Relaxed structures: amorphous SiO2/HfO2 with an oxide layer of 75% Ce and 25% Y

Each slab has the added oxide between SiO2 below and HfO2 above. Learned potentials melted, quenched and relaxed it. DFT then relaxed only its middle, for up to 12 steps.

A slab (Ce6Hf24O111Si24Y2), relaxed in r2SCAN:
167
Lattice="10.5 0 0 0 10.5 0 0 0 30" pbc="T T F"
O 2.17 0.05 5.505
O 4.675 0.869 5.53
O 9.89 1.242 5.464
O 7.197 1.579 5.707
O 4.207 8.718 5.867
O 5.341 3.475 5.985
Si 3.661 10.243 6.135
Si 0.76 0.581 6.158
Si 5.706 1.906 6.25
O 4.379 6.017 6.244
O 2.787 3.875 6.347
Si 8.631 1.666 6.457
Si 4.265 4.461 6.699
Si 4.683 7.5 6.857
O 0.191 9.733 6.864
O 8.65 3.185 7.047
O 0.354 4.46 7.015
O 1.183 1.843 7.083
O 6.298 7.531 7.119
Si 1.56 3.396 7.294
O 8.454 5.859 7.421
O 8.646 0.603 7.7
Si 9.352 4.511 7.65
O 3.704 10.429 7.76
O 5.608 1.663 7.867
Si 7.62 7.162 8.006
O 8.622 8.437 8.003
Si 9.533 9.768 8.007
O 3.813 7.754 8.213
O 4.452 4.374 8.323
Si 4.726 0.668 8.79
O 2.054 3.38 8.839
O 9.582 4.357 9.246
Si 3.579 3.413 9.392
O 10.165 10.099 9.441
O 7.13 6.81 9.497
O 3.971 1.837 9.664
O 5.757 10.341 9.707
Si 3.5 7.602 9.799
O 1.931 7.081 9.931
O 4.653 6.627 10.442
O 6.385 4.538 10.653
Si 6.213 6.185 10.689
O 3.482 8.979 10.657
Si 10.026 4.383 10.796
O 3.424 4.048 10.868
Si 9.646 9.865 10.943
O 6.936 1.851 11.027
O 8.009 9.861 11.043
Si 6.609 0.239 11.053
O 10.368 5.927 11.121
Si 0.852 7.198 11.155
O 0.822 3.546 11.315
O 10.309 8.429 11.289
Si 7.127 3.38 11.563
O 8.722 3.862 11.632
O 10.147 0.527 11.942
Si 2.306 3.692 11.984
O 6.778 6.766 12.102
O 5.772 10.195 12.329
O 1.818 7.232 12.488
Ce 3.334 9.536 12.738
O 2.756 2.332 12.76
O 6.66 3.549 13.091
O 2.35 4.812 13.137
O 1.331 9.724 13.366
Si 0.104 0.274 13.5
Si 1.616 6.131 13.716
Ce 6.786 8.577 13.803
Ce 7.542 5.357 13.915
O 0.04 5.884 13.961
O 0.75 1.622 14.174
Si 2.355 1.895 14.292
O 4.499 8.682 14.277
O 9.328 10.302 14.351
O 3.273 0.572 14.538
O 5.93 6.408 14.716
O 8.391 7.523 14.69
O 2.247 6.672 15.09
O 6.686 9.927 15.406
O 2.663 2.91 15.492
O 8.484 4.917 15.707
Ce 10.12 6.62 15.999
Y 4.227 6.5 16.085
Ce 4.648 10.19 16.141
Ce 8.963 10.27 16.561
O 4.739 1.831 16.773
Si 3.613 3.053 16.831
Y 9.23 3.221 16.831
O 4.316 4.495 16.794
O 0.058 8.569 16.825
O 10.447 1.352 16.904
O 7.679 1.55 16.904
O 0.413 4.834 16.909
O 5.104 8.333 16.98
O 2.615 2.831 18.145
Hf 6.348 1.512 18.44
O 7.699 3.621 18.445
O 7.449 9.904 18.381
O 2.047 6.772 18.483
O 2.114 10.163 18.469
O 7.291 6.701 18.6
O 10.016 6.706 18.638
O 4.965 10.361 18.6
O 4.786 6.542 18.667
Hf 0.849 1.325 18.821
O 10.332 3.197 18.828
O 10.045 10.186 18.776
O 5.224 3.149 18.936
Hf 0.812 5.098 18.875
Hf 6.055 8.375 18.885
Hf 0.852 8.473 18.888
Hf 6.168 4.977 19.093
O 7.58 1.485 20.055
O 2.378 4.808 20.131
Hf 3.404 6.669 20.127
Hf 3.492 10.25 20.116
Hf 3.6 3.071 20.161
Hf 8.78 3.235 20.198
Hf 8.651 6.737 20.187
Hf 8.62 10.172 20.201
O 2.285 1.473 20.305
O 2.319 8.463 20.348
O 7.506 8.453 20.448
O 4.815 8.447 20.519
O 10.059 1.425 20.605
O 7.538 4.973 20.562
O 10.078 5.006 20.59
O 10.073 8.419 20.584
O 4.781 1.378 20.681
O 4.824 4.971 20.667
O 3.663 3.189 22.284
O 8.914 3.183 22.28
O 3.655 6.698 22.288
O 8.907 6.693 22.281
O 3.654 10.196 22.285
O 8.904 10.193 22.278
O 0.941 3.19 22.472
O 6.19 3.191 22.472
O 0.934 6.692 22.479
O 6.182 6.693 22.482
O 0.932 10.194 22.479
O 6.181 10.192 22.48
Hf 5.069 1.443 22.767
Hf 10.319 1.442 22.764
Hf 5.074 4.94 22.768
Hf 10.325 4.938 22.763
Hf 5.067 8.444 22.773
Hf 10.319 8.443 22.765
Hf 2.406 3.19 23.866
Hf 7.658 3.187 23.863
Hf 2.404 6.693 23.87
Hf 7.657 6.69 23.865
Hf 2.402 10.194 23.869
Hf 7.654 10.191 23.865
O 3.697 1.443 24.241
O 8.947 1.437 24.238
O 3.701 4.941 24.237
O 8.952 4.937 24.231
O 3.696 8.448 24.245
O 8.948 8.443 24.235
O 1.255 1.446 24.294
O 6.507 1.444 24.293
O 1.261 4.94 24.292
O 6.513 4.939 24.293
O 1.255 8.443 24.292
O 6.508 8.442 24.295

A slab (Ce6Hf24O111Si24Y2), relaxed in r2SCAN:
167
Lattice="10.5 0 0 0 10.5 0 0 0 29" pbc="T T F"
O 2.688 8.373 5.017
O 8.114 7.74 5.114
O 5.634 8.903 5.057
O 8.917 5.226 5.349
O 0.233 7.231 5.339
O 9.83 2.774 5.562
O 2.514 5.866 5.687
Si 4.132 8.754 5.719
O 1.936 1.716 5.837
O 7.098 3.295 5.766
Si 9.237 6.753 5.777
Si 1.753 7.309 5.864
Si 7.04 8.724 5.861
O 4.581 2.198 6.027
O 4.945 4.82 6.008
Si 8.638 3.799 6.063
O 7.721 10.191 6.08
O 3.812 10.216 6.327
O 10.269 0.332 6.433
Si 0.407 1.832 6.389
Si 5.612 3.394 6.431
Si 3.354 1.25 6.538
Si 3.883 5.871 6.582
O 4.424 7.41 6.607
Si 8.854 0.055 7.193
O 9.16 6.843 7.4
O 6.888 8.104 7.383
O 1.863 7.658 7.484
O 8.757 3.938 7.689
O 0.353 2.418 7.927
O 8.46 1.379 8.043
O 5.71 3.415 8.035
O 3.043 1.366 8.107
O 3.432 5.638 8.137
O 9.001 9.326 8.237
Si 8.254 7.881 8.254
Si 9.342 2.672 8.521
Si 2.546 6.866 8.762
O 5.304 10.321 8.937
O 3.672 7.908 9.33
Ce 6.273 1.718 9.433
Si 2.883 1.262 9.72
O 7.861 7.411 9.705
O 1.446 6.421 9.824
Si 4.36 9.281 9.82
O 8.938 2.826 10.046
O 3.094 10.241 10.176
O 4.058 2.2 10.414
O 1.54 1.687 10.503
O 6.925 0.47 11.093
O 5.231 8.914 11.129
O 6.087 3.251 11.235
Si 0.953 6.909 11.286
Si 8.296 7.216 11.255
O 9.91 7.318 11.286
O 7.892 5.777 11.748
O 1.731 8.278 11.667
Si 4.547 3.112 11.757
O 0.017 10.421 11.826
Y 8.148 3.734 11.861
O 3.694 4.502 11.873
Si 6.468 9.637 11.911
Si 1.054 1.188 11.986
O 7.594 8.442 12.093
O 1.281 5.662 12.282
Si 1.01 9.369 12.63
O 0.637 2.461 12.811
O 2.093 0.163 12.931
Si 2.729 5.279 12.956
O 4.455 2.318 13.146
O 3.338 6.74 13.386
O 5.963 9.93 13.421
O 8.994 3.784 13.802
O 0.321 8.571 13.814
O 6.291 5.285 13.986
O 2.57 4.401 14.297
Y 4.313 0.529 14.404
O 8.431 7.112 14.586
Ce 6.285 7.689 14.683
Ce 0.485 3.257 14.856
Si 3.265 7.379 14.911
O 3.879 8.88 14.912
Hf 8.135 5.074 15.063
Ce 4.987 4.258 15.377
Hf 10.284 7.481 15.415
O 9.551 1.511 15.529
O 10.113 5.413 15.598
O 1.823 7.349 15.621
O 7.021 3.436 15.696
O 4.382 6.463 15.665
O 5.03 1.863 16.061
O 1.777 2.218 16.064
O 6.805 9.079 16.067
O 6.805 6.031 16.349
O 10.081 9.318 16.303
Si 9.682 0.36 16.584
Ce 6.645 2.212 17.501
O 8.398 0.339 17.672
O 5.455 4.204 17.7
O 0.33 7.212 17.734
O 0.309 0.666 17.757
O 0.354 3.915 17.877
O 2.877 4.01 17.945
Ce 1.675 9.088 17.857
O 2.877 0.476 17.988
O 8.278 7.361 18.012
Hf 7.099 9.077 18.029
Hf 1.682 2.287 18.121
O 8.075 4.033 18.075
O 2.876 7.245 18.057
Hf 1.543 5.598 18.302
Hf 6.872 5.73 18.343
O 5.755 7.677 18.494
O 5.75 10.467 18.457
O 5.394 2.265 19.407
Hf 4.278 3.936 19.441
Hf 4.196 0.557 19.508
Hf 9.49 3.867 19.485
Hf 9.584 7.405 19.497
O 0.262 9.182 19.511
Hf 9.541 0.527 19.566
Hf 4.168 7.265 19.572
O 0.259 2.168 19.709
O 5.411 5.588 19.815
O 0.202 5.652 19.771
O 8.242 2.091 19.941
O 2.92 2.23 19.932
O 3.272 9.156 19.913
O 8.195 9.235 19.915
O 2.854 5.62 19.98
O 8.2 5.721 20.007
O 4.113 0.418 21.636
O 9.362 0.419 21.635
O 4.108 3.927 21.633
O 9.36 3.92 21.635
O 4.114 7.42 21.633
O 9.363 7.422 21.632
O 1.587 0.421 21.831
O 6.837 0.42 21.827
O 1.583 3.92 21.83
O 6.833 3.921 21.829
O 1.589 7.423 21.825
O 6.838 7.422 21.832
Hf 2.699 2.171 22.119
Hf 7.951 2.171 22.119
Hf 2.702 5.672 22.117
Hf 7.95 5.671 22.119
Hf 2.706 9.172 22.119
Hf 7.955 9.171 22.12
Hf 0.117 0.419 23.219
Hf 5.37 0.419 23.217
Hf 0.114 3.92 23.219
Hf 5.363 3.921 23.217
Hf 0.12 7.421 23.214
Hf 5.367 7.421 23.219
O 1.263 2.17 23.646
O 4.074 2.177 23.588
O 6.513 2.169 23.642
O 9.322 2.172 23.592
O 1.264 5.671 23.64
O 4.071 5.674 23.593
O 6.512 5.67 23.643
O 9.323 5.674 23.59
O 1.27 9.169 23.642
O 4.079 9.17 23.593
O 6.52 9.172 23.644
O 9.329 9.172 23.593

A slab (Ce6Hf24O111Si24Y2), relaxed in r2SCAN:
167
Lattice="10.5 0 0 0 10.5 0 0 0 30" pbc="T T F"
O 8.064 9.692 5.447
O 6.904 7.275 5.688
O 8.141 2.042 5.888
O 1.685 6.778 5.958
O 9.667 7.594 5.963
O 1.143 9.414 5.952
O 4.306 6.373 6.085
Si 8.178 8.204 6.152
O 1.596 1.596 6.266
O 2.412 4.269 6.326
Si 8.206 0.493 6.442
Si 0.683 7.931 6.486
O 10.346 3.455 6.641
Si 2.838 5.842 6.612
Si 5.647 7.048 6.74
Si 0.858 0.258 6.834
Si 1.409 3.101 6.899
O 9.749 0.4 6.956
Si 8.802 3.103 6.965
O 8.108 4.556 7.14
O 6.993 0.261 7.537
O 5.395 8.51 7.47
O 7.948 8.412 7.773
O 6.148 6.028 7.889
O 0.767 7.976 8.116
O 2.857 6.079 8.206
Si 6.639 9.309 8.205
O 8.52 2.298 8.361
O 1.36 10.481 8.357
O 1.627 2.932 8.486
Si 7.375 5.182 8.457
O 5.744 1.678 9.214
O 8.496 6.002 9.243
Si 0.899 9.18 9.207
Si 7.229 2.412 9.345
O 6.852 3.969 9.391
O 0.571 5.593 9.647
Si 2.211 5.652 9.661
O 6.362 9.615 9.781
Si 2.087 2.827 10.078
O 2.2 9.02 10.149
O 10.078 9.256 10.111
O 2.819 4.266 10.197
Si 6.194 0.629 10.402
Si 9.622 5.744 10.36
O 7.618 1.448 10.627
O 3.161 1.788 10.765
O 2.606 6.628 10.884
O 0.778 2.651 10.997
O 9.283 4.483 11.29
O 9.449 6.997 11.344
Si 2.323 8.091 11.443
Si 9.916 8.512 11.538
O 5.303 0.697 11.724
Si 3.972 1.563 12.17
O 0.908 8.299 12.267
O 6.959 3.99 12.449
O 3.537 8.458 12.413
Si 0.426 2.119 12.521
O 8.95 9.263 12.538
Si 8.591 3.77 12.551
O 0.659 0.56 12.658
O 9.295 2.365 12.745
O 4.183 2.891 13.071
O 3.326 0.492 13.224
O 1.121 3.061 13.663
O 6.66 6.477 13.679
Si 3.546 9.469 13.664
Si 6.942 4.922 13.816
O 8.586 4.541 14.07
Ce 7.637 8.412 14.158
Y 0.137 9.738 14.222
O 5.019 9.214 14.354
O 9.329 7.848 14.832
O 2.414 9.1 14.771
Ce 3.789 3.861 14.999
O 8.678 10.472 14.979
O 6.139 4.272 15.065
O 2.01 5.211 15.422
O 0.788 0.901 15.604
Y 0.629 3.26 15.738
Si 5.16 9.585 15.957
O 4.576 0.56 16.207
O 2.749 2.574 16.216
O 6.729 9.323 16.21
Ce 2.499 6.909 16.624
Ce 2.306 0.184 16.655
Hf 7.988 0.426 16.704
Ce 7.851 3.816 16.723
O 6.728 1.964 16.847
O 9.694 4.858 16.85
O 4.173 5.494 16.808
O 9.355 2.087 16.856
O 4.276 8.589 16.878
O 1.004 8.744 17.056
O 9.005 10.36 18.378
O 6.324 3.956 18.496
O 1.068 6.697 18.548
O 1.017 0.329 18.65
Ce 4.97 1.812 18.556
O 0.891 3.472 18.627
O 9.019 7.071 18.618
O 6.273 10.368 18.639
O 3.615 10.46 18.649
O 3.733 3.564 18.68
O 3.561 7.095 18.715
Hf 10.271 8.669 18.712
O 8.834 3.552 18.842
O 6.112 7.066 18.754
Hf 10.059 5.264 18.936
Hf 4.779 5.364 18.883
Hf 10.081 1.831 18.969
Hf 4.817 8.743 19.038
Hf 2.28 0.089 20.248
Hf 2.262 3.507 20.187
Hf 7.537 7.088 20.193
Hf 7.524 10.445 20.242
O 8.612 1.653 20.346
Hf 7.396 3.623 20.273
Hf 2.215 6.984 20.26
O 3.344 1.78 20.393
O 3.353 5.287 20.42
O 8.597 5.358 20.441
O 8.653 8.814 20.375
O 6.094 1.892 20.531
O 0.827 8.726 20.455
O 3.371 8.789 20.512
O 0.798 1.832 20.688
O 0.805 5.271 20.659
O 6.043 5.253 20.674
O 6.086 8.809 20.698
O 1.937 0.041 22.325
O 7.187 0.047 22.333
O 1.937 3.547 22.326
O 7.193 3.544 22.334
O 1.942 7.043 22.326
O 7.193 7.037 22.331
O 4.661 0.046 22.528
O 9.907 0.044 22.517
O 4.663 3.543 22.519
O 9.914 3.548 22.53
O 4.665 7.043 22.527
O 9.914 7.047 22.523
Hf 0.523 1.794 22.806
Hf 5.778 1.796 22.817
Hf 0.528 5.298 22.811
Hf 5.78 5.293 22.814
Hf 0.527 8.797 22.807
Hf 5.776 8.795 22.814
Hf 3.187 0.043 23.912
Hf 8.441 0.043 23.914
Hf 3.19 3.543 23.91
Hf 8.441 3.545 23.921
Hf 3.19 7.043 23.913
Hf 8.443 7.044 23.915
O 1.891 1.794 24.278
O 4.332 1.798 24.338
O 7.144 1.798 24.293
O 9.586 1.789 24.334
O 1.892 5.299 24.288
O 4.334 5.289 24.333
O 7.144 5.293 24.292
O 9.588 5.299 24.339
O 1.894 8.796 24.282
O 4.335 8.793 24.338
O 7.146 8.793 24.284
O 9.588 8.796 24.335

A slab (Ce6Hf24O111Si24Y2), relaxed in r2SCAN:
167
Lattice="10.5 0 0 0 10.5 0 0 0 30" pbc="T T F"
O 3.106 8.949 5.455
O 0.48 10.253 5.484
O 5.95 8.423 5.607
O 4.925 0.256 5.936
O 8.492 9.428 6.043
Si 4.584 9.181 6.133
O 8.967 1.576 6.185
Si 1.683 9.349 6.178
O 7.892 6.78 6.282
Si 9.61 0.079 6.363
Si 7.364 8.308 6.451
O 0.907 7.991 6.572
O 6.48 2.259 6.699
O 8.209 4.13 6.875
O 10.202 5.732 6.994
Si 5.309 1.259 7.14
Si 8.014 2.541 7.107
Si 8.597 5.654 7.225
O 3.987 2.076 7.508
O 2.145 10.183 7.49
Si 0.682 6.831 7.65
O 4.511 8.769 7.727
O 10.131 0.107 7.92
O 2.105 6.207 8.022
O 7.072 8.589 8.034
O 5.833 0.377 8.403
Si 1.116 0.447 8.483
O 1.533 2.036 8.469
O 8.243 2.182 8.679
Si 3.064 2.583 8.707
Si 5.747 9.278 8.673
O 3.358 4.165 8.774
O 8.265 6.064 8.775
O 0.012 7.313 9.055
Si 2.675 5.5 9.341
Si 9.161 6.947 9.83
O 3.901 6.425 9.884
O 1.317 10.378 9.955
O 5.386 8.673 10.119
O 3.296 1.682 10.152
Si 8.154 2.383 10.306
O 1.615 5.207 10.508
O 8.494 8.225 10.534
O 6.866 1.48 10.737
O 9.535 1.636 10.833
Si 4.97 7.234 10.791
Si 2.363 0.604 10.965
O 8.053 3.805 11.016
O 9.728 6.069 11.122
O 6.217 6.445 11.362
Si 0.767 5.876 11.725
O 2.861 9.782 11.796
Si 6.423 0.769 12.108
Si 10.25 0.931 12.072
O 1.362 1.273 12.086
O 1.431 7.359 12.051
Si 8.477 8.873 12.061
O 7.136 9.794 12.118
O 4.096 7.601 12.164
O 9.806 9.873 12.183
O 4.866 0.817 12.41
Y 7.809 5.462 12.425
Si 2.658 8.316 12.492
O 0.653 4.912 12.984
O 8.446 7.673 13.134
O 7.125 1.613 13.349
O 9.8 1.649 13.498
Y 3.797 0.259 14.127
O 6.367 5.644 14.147
O 2.756 8.653 14.078
Si 8.401 1.306 14.291
Ce 5.274 7.205 14.332
O 4.82 3.363 14.438
O 8.965 5.324 14.502
O 3.325 5.756 14.452
O 5.603 9.653 14.556
O 8.326 10.23 14.684
Ce 10.418 3.847 14.817
O 2.219 3.335 14.989
Si 3.59 4.263 15.011
O 8.326 2.428 15.424
Si 6.967 9.656 15.434
O 7.159 8.061 15.736
Ce 9.065 6.993 15.847
O 3.869 1.312 16.052
Ce 6.1 2.892 16.112
Ce 2.263 7.256 16.118
O 0.269 8.306 16.124
O 0.961 0.614 16.17
O 0.465 5.69 16.25
O 4.206 7.619 16.206
O 4.021 4.404 16.591
O 6.882 0.112 16.702
Hf 2.139 2.067 16.707
O 7.298 4.477 16.7
O 0.236 3.249 16.881
Ce 0.271 9.871 17.824
O 8.809 8.554 18.046
O 2.348 8.717 18.081
O 2.276 3.478 18.337
Hf 0.505 4.779 18.254
O 9.124 5.815 18.328
O 2.194 6.051 18.294
O 9.034 0.718 18.413
O 2.254 0.877 18.437
O 5.606 3.496 18.387
O 5.596 6.051 18.526
O 5.542 8.842 18.475
O 5.492 0.84 18.581
Hf 3.934 4.733 18.715
Hf 7.239 4.858 18.661
Hf 7.279 10.015 18.657
Hf 3.886 9.994 18.833
O 0.16 3.292 19.669
O 7.611 3.239 19.805
Hf 9.118 7.372 19.839
O 0.328 8.513 19.768
Hf 2.066 7.406 19.903
Hf 9.201 1.927 19.993
Hf 2.071 2.169 20.002
Hf 5.646 2.174 19.988
Hf 5.607 7.465 19.976
O 3.888 3.314 20.212
O 7.416 8.539 20.156
O 0.426 6.021 20.301
O 3.778 8.58 20.26
O 7.34 0.759 20.411
O 3.809 6.04 20.373
O 7.394 6.039 20.392
O 3.801 0.785 20.454
O 0.434 0.856 20.451
O 2.115 1.94 22.065
O 5.616 1.939 22.069
O 9.116 1.94 22.069
O 2.117 7.192 22.074
O 5.616 7.187 22.072
O 9.12 7.192 22.071
O 2.12 4.664 22.264
O 5.619 4.661 22.265
O 9.119 4.664 22.269
O 2.119 9.912 22.267
O 5.62 9.911 22.263
O 9.118 9.912 22.265
Hf 0.368 0.527 22.55
Hf 3.87 0.525 22.549
Hf 7.37 0.527 22.552
Hf 0.369 5.779 22.556
Hf 3.869 5.778 22.554
Hf 7.369 5.776 22.553
Hf 2.119 3.189 23.651
Hf 5.618 3.189 23.655
Hf 9.119 3.189 23.655
Hf 2.118 8.441 23.659
Hf 5.618 8.44 23.655
Hf 9.118 8.441 23.656
O 0.368 1.894 24.022
O 3.868 1.893 24.02
O 7.369 1.893 24.026
O 0.367 7.146 24.03
O 3.87 7.144 24.027
O 7.369 7.144 24.025
O 0.371 4.334 24.079
O 3.868 4.335 24.079
O 7.367 4.335 24.081
O 0.368 9.588 24.078
O 3.87 9.586 24.079
O 7.367 9.585 24.08

A slab (Ce6Hf24O111Si24Y2), relaxed in r2SCAN:
167
Lattice="10.5 0 0 0 10.5 0 0 0 30" pbc="T T F"
O 5.563 3.87 5.496
O 8.309 4.967 5.51
O 2.836 3.386 5.73
O 0.028 6.51 5.769
O 0.514 9.245 5.885
O 0.252 3.848 5.993
O 1.137 1.319 6.188
Si 7.028 4.199 6.198
Si 9.777 5.136 6.232
O 6.629 0.207 6.39
O 9.182 0.542 6.409
O 7.637 2.713 6.406
Si 4.324 3.213 6.372
O 4.456 1.588 6.501
Si 1.472 2.885 6.466
O 4.326 9.26 6.549
Si 0.607 7.782 6.599
Si 0.201 0.11 6.721
Si 5.103 0.162 6.942
Si 7.81 1.194 6.906
O 2.194 7.564 6.918
O 6.644 5.121 7.493
Si 3.623 8.075 7.488
O 4.559 6.758 7.702
O 4.365 4.037 7.794
O 9.522 5.233 7.819
O 10.154 7.907 7.923
O 1.792 2.909 8.058
Si 5.218 5.362 8.261
O 0.399 10.289 8.342
O 5.194 0.178 8.55
O 7.838 1.337 8.507
O 3.38 8.829 8.914
Si 10.381 8.952 9.155
Si 8.83 5.124 9.301
Si 2.192 3.742 9.416
O 2.247 5.379 9.387
O 8.167 3.656 9.545
Si 4.233 9.998 9.67
Si 7.581 2.188 9.844
O 7.745 6.222 9.807
O 9.005 9.379 9.833
O 5.318 5.573 9.876
O 3.592 3.342 10.126
O 0.942 8.339 10.215
O 3.551 0.818 10.25
O 6.001 2.217 10.254
O 9.989 5.339 10.403
O 1.041 3.277 10.484
Si 4.437 2.125 10.707
Si 6.576 5.935 10.934
Ce 2.417 6.991 10.88
O 4.656 9.089 10.924
O 8.498 1.395 10.954
Si 8.547 10.219 11.134
O 7.006 9.824 11.249
Si 0.327 4.401 11.4
O 6.248 7.304 11.766
Si 5.916 8.88 11.943
O 6.842 4.806 12.027
O 1.38 5.431 12.13
O 4.379 2.057 12.309
O 9.497 10.02 12.375
O 10.058 3.692 12.635
O 3.103 7.756 12.763
O 1.699 1.589 13.056
Y 10.082 1.398 13.15
Si 3.188 2.002 13.404
O 5.696 9.473 13.414
O 3.142 3.527 14.049
Y 7.32 4.144 14.047
O 8.318 2.186 14.254
Ce 0.734 4.717 14.436
Si 3.032 7.814 14.385
O 3.646 0.964 14.58
O 8.979 5.607 14.619
O 2.145 6.454 14.803
O 5.651 2.999 14.887
O 4.505 7.923 15.15
O 2.051 8.922 15.097
Si 4.269 3.705 15.28
O 10.028 0.685 15.434
O 4.503 5.287 15.431
Ce 5.337 10.253 15.383
O 0.689 3.048 15.648
Si 8.58 1.43 15.701
O 7.32 0.422 16.011
Ce 1.879 0.776 16.185
O 6.96 5.221 16.432
Hf 8.674 6.333 16.442
O 3.481 3.052 16.535
O 0.185 5.442 16.492
Hf 5.286 6.574 16.69
O 7.034 7.843 16.695
O 8.679 2.669 16.786
Ce 1.421 7.339 16.778
O 3.622 10.269 16.869
O 9.859 7.988 16.956
O 3.445 7.274 17.422
Hf 0.138 3.479 17.671
O 1.548 2.012 17.906
O 1.631 9.265 18.13
O 5.427 2.417 18.21
O 8.928 5.149 18.216
Ce 7.091 3.609 18.285
O 4.988 5.067 18.306
O 5.495 10.201 18.328
Hf 7.15 9.088 18.431
O 8.794 10.348 18.367
Hf 3.501 3.376 18.546
O 1.777 4.623 18.475
Hf 3.724 9.002 18.726
O 5.594 7.688 18.842
Hf 10.274 9.009 18.911
O 9.604 2.608 19.183
O 0.418 7.126 19.369
O 8.472 7.867 19.41
Hf 5.317 1.036 19.969
O 3.674 2.117 19.987
Hf 8.981 6.049 20.044
O 3.319 7.303 20.003
Hf 8.781 1.05 20.083
O 7.081 2.201 20.084
Hf 1.827 5.876 20.099
Hf 5.078 6.16 20.054
O 7.062 5.24 20.297
O 3.885 9.974 20.41
O 7.093 10.108 20.414
O 3.592 4.768 20.465
O 10.345 10.134 20.497
O 0.057 4.915 20.598
O 1.817 0.813 22.148
O 5.322 0.81 22.147
O 8.82 0.814 22.148
O 1.826 6.063 22.162
O 5.325 6.062 22.162
O 8.827 6.068 22.168
O 1.825 8.783 22.345
O 5.323 8.781 22.346
O 1.821 3.536 22.353
O 5.324 3.535 22.35
O 8.823 3.54 22.356
O 8.824 8.786 22.354
Hf 0.074 4.654 22.649
Hf 3.573 4.651 22.642
Hf 7.073 4.654 22.647
Hf 0.075 9.902 22.63
Hf 3.574 9.9 22.628
Hf 7.072 9.899 22.632
Hf 1.82 2.061 23.736
Hf 5.321 2.061 23.735
Hf 8.82 2.061 23.737
Hf 1.827 7.317 23.743
Hf 5.324 7.315 23.744
Hf 8.826 7.318 23.75
O 0.069 0.767 24.105
O 3.572 0.768 24.099
O 7.07 0.767 24.104
O 0.081 6.021 24.125
O 3.577 6.02 24.116
O 7.074 6.02 24.122
O 0.071 3.208 24.171
O 3.571 3.209 24.165
O 7.07 3.209 24.169
O 0.078 8.464 24.164
O 3.575 8.465 24.164
O 7.072 8.463 24.165
